Relaxed structures: C2/m In2Ge2O7(010) on R-3 ZnTiO3(0001)

2 cells of In2Ge2O7(010) on 3 of ZnTiO3(0001), with [001] along [1-210]; the film is strained by +3.5% and −0.1% in the plane and −2.2% along its normal. The learned potential PET-MAD placed the film on the substrate, for up to three pairs of terminations. DFT then relaxed up to 6 Å on each side of the interface, with the rest of the substrate held and the rest of the film rigid, and the same atoms of each slab alone.

The strained slab of C2/m In2Ge2O7(010) alone (20 Ge, 20 In and 70 O atoms), relaxed in r2SCAN+rVV10:
110
Lattice="5.0694 0 0 -2.5347 13.1707 0 0 0 33.6" pbc="T T F"
O 0.486 0.17 6.576
O 2.119 3.956 6.58
O -0.782 6.755 6.576
O 0.852 10.542 6.581
In 0.669 5.357 6.802
In -0.598 11.943 6.802
O 3.84 2.064 7.691
O 2.572 8.649 7.691
Ge 4.631 0.546 8.035
Ge 3.047 3.58 8.035
Ge 3.364 7.132 8.035
Ge 1.78 10.166 8.036
O -0.607 4.615 8.318
O 1.946 6.101 8.317
O -1.874 11.2 8.317
O 0.679 12.686 8.318
O 0.556 0.554 9.501
O 2.053 3.572 9.502
O -0.711 7.139 9.501
O 0.785 10.158 9.502
In 0.671 5.357 9.912
In -0.597 11.942 9.912
In 1.303 2.063 10.793
In 0.036 8.649 10.793
O 2.684 0.362 11.081
O -0.077 3.765 11.078
O 1.417 6.947 11.081
O -1.345 10.35 11.079
Ge 3.732 0.337 12.493
O 0.028 1.456 12.493
O 2.581 2.669 12.492
Ge 3.945 3.789 12.492
O 3.205 5.355 12.492
Ge 2.465 6.922 12.493
O -1.239 8.041 12.493
O 1.313 9.254 12.492
Ge 2.677 10.374 12.492
O 1.937 11.941 12.492
O 2.719 0.364 13.937
O -0.111 3.762 13.936
O 1.452 6.95 13.937
O -1.379 10.347 13.936
In 1.304 2.063 14.174
In 0.037 8.649 14.174
In 0.67 5.356 15.118
In -0.597 11.941 15.118
O 0.522 0.469 15.354
O 2.086 3.657 15.355
O -0.745 7.054 15.354
O 0.818 10.243 15.355
Ge 4.578 0.496 16.799
O 3.838 2.063 16.799
Ge 3.099 3.629 16.8
O -0.606 4.748 16.8
O 1.947 5.962 16.799
Ge 3.311 7.082 16.799
O 2.571 8.648 16.799
Ge 1.831 10.215 16.8
O -1.873 11.334 16.8
O 0.679 12.547 16.799
O 0.522 0.469 18.243
O 2.085 3.657 18.244
O -0.745 7.054 18.243
O 0.818 10.242 18.244
In 0.67 5.356 18.481
In -0.597 11.941 18.481
In 1.304 2.063 19.425
In 0.036 8.648 19.425
O 2.719 0.365 19.662
O -0.111 3.761 19.661
O 1.452 6.95 19.662
O -1.379 10.347 19.661
Ge 3.732 0.337 21.107
O 0.028 1.456 21.107
O 2.581 2.669 21.106
Ge 3.945 3.789 21.106
O 3.205 5.355 21.106
Ge 2.465 6.922 21.107
O -1.239 8.041 21.107
O 1.313 9.254 21.106
Ge 2.677 10.374 21.106
O 1.937 11.941 21.106
O 2.685 0.361 22.519
O -0.078 3.764 22.52
O 1.418 6.947 22.519
O -1.345 10.349 22.52
In 1.304 2.063 22.806
In 0.036 8.648 22.806
In 0.669 5.357 23.687
In -0.599 11.942 23.687
O 0.555 0.555 24.099
O 2.053 3.573 24.095
O -0.712 7.14 24.099
O 0.785 10.158 24.095
O -0.608 4.614 25.283
O 1.945 6.1 25.283
O -1.875 11.199 25.283
O 0.677 12.685 25.283
Ge 4.629 0.547 25.566
Ge 3.045 3.58 25.563
Ge 3.362 7.132 25.566
Ge 1.778 10.166 25.563
O 3.836 2.062 25.907
O 2.569 8.648 25.907
In 0.669 5.358 26.798
In -0.599 11.943 26.798
O 0.484 0.169 27.024
O 2.119 3.958 27.02
O -0.784 6.755 27.024
O 0.852 10.543 27.02
